Relaxed surfaces of CsIO3 (R3m)

Miller indices refer to the conventional cell with roughly a = 6.6 Å, c = 8.1 Å. A slab's termination, or an adsorbate's site, needn't be the most stable one. Unless it was free, the lattice is the bulk crystal's, which may come from another functional.

A (11-20) slab (5 Cs, 5 I and 15 O atoms), relaxed in r2SCAN:
25
Lattice="4.6884 0 0 -0.0081 6.6276 0 0 0 32.4296" pbc="T T F"
O 2.412 1.708 8.426
O 4.3 0.004 9.623
I 2.516 0.34 9.584
Cs 0.08 3.437 9.58
O 2.298 1.246 11.137
O 2.31 4.581 11.445
Cs 0.05 0.03 12.923
O 4.286 3.245 12.864
I 2.486 3.477 12.876
O 2.328 4.662 14.241
O 2.317 1.339 14.827
I 2.489 0.186 16.215
Cs 0.067 3.385 16.215
O 4.278 6.571 16.215
O 2.317 1.339 17.602
O 2.328 4.662 18.188
Cs 0.05 0.03 19.506
O 4.286 3.245 19.565
I 2.486 3.477 19.554
O 2.31 4.581 20.984
O 2.298 1.246 21.292
O 4.3 0.004 22.807
I 2.516 0.34 22.846
Cs 0.08 3.437 22.849
O 2.412 1.708 24.004

A (10-14) slab (6 Cs, 6 I and 18 O atoms), relaxed in r2SCAN with the first 12 atoms held:
30
Lattice="6.6333 0 0 0 8.1229 0 0 0 27.7212" pbc="T T F"
Cs 0 0.042 11.881
I 0 4.151 12.015
O 1.392 5.189 12.541
O 5.242 5.189 12.541
O 0 2.916 13.344
Cs 3.317 2.748 13.793
I 3.317 6.857 13.928
O 1.925 7.895 14.454
O 4.708 7.895 14.454
O 3.317 5.622 15.256
Cs 0 5.454 15.706
I 0 1.44 15.841
I 0 6.92 8.164
O 1.431 7.835 8.759
O 5.203 7.835 8.759
O 0 5.483 9.249
I 3.317 1.471 10.096
Cs 3.317 5.449 10.096
O 1.935 2.493 10.653
O 4.698 2.493 10.653
O 3.317 0.164 11.349
O 1.391 2.501 16.319
O 5.242 2.501 16.319
O 0 0.272 17.216
I 3.317 4.076 17.738
Cs 3.317 8.016 17.698
O 1.919 5.107 18.253
O 4.714 5.107 18.253
O 3.317 2.797 19.025
Cs 0 3.032 19.341

A (0001) slab (6 Cs, 6 I and 18 O atoms), relaxed in r2SCAN with the first 10 atoms held:
30
Lattice="6.6333 0 0 -3.3166 5.7446 0 0 0 31.112" pbc="T T F"
I 3.317 1.915 13.599
O 1.925 1.111 14.441
O 4.708 1.111 14.441
O 3.317 3.522 14.441
Cs 0 3.83 14.808
I 0 0 16.304
O 0 1.607 17.145
O -1.925 4.941 17.145
O 1.925 4.941 17.145
Cs 3.317 1.915 17.513
I 0 0 7.953
O 0 1.631 8.717
O -1.904 4.929 8.717
O 1.904 4.929 8.717
Cs 3.317 1.915 9.45
I 0 3.83 10.702
O -1.398 3.023 11.523
O 1.398 3.023 11.523
O 0 5.443 11.523
Cs 0 0 12.267
I 0 3.83 19.053
O -1.404 3.019 19.851
O 1.404 3.019 19.851
O 0 5.451 19.851
Cs 0 0 20.596
I 3.317 1.915 21.877
O 1.912 1.104 22.672
O 4.722 1.104 22.672
O 3.317 3.537 22.672
Cs 0 3.83 23.135
